Relaxed crystal structures

AgCoS2 (R-3m), relaxed in r2SCAN:
{"group": "R-3m", "cell": {"a": 3.349, "c": 21.201}, "sites": [["Ag", "3a", 0, 0, 0], ["Co", "3b", 0, 0, 0.5], ["S", "6c", 0, 0, 0.1125]]}

AgCoS2 (I-42d), relaxed in r2SCAN:
{"group": "I-42d", "cell": {"a": 5.585, "c": 10.108}, "sites": [["Ag", "4a", 0, 0, 0], ["Co", "4b", 0, 0, 0.5], ["S", "8d", 0.2999, 0.25, 0.125]]}
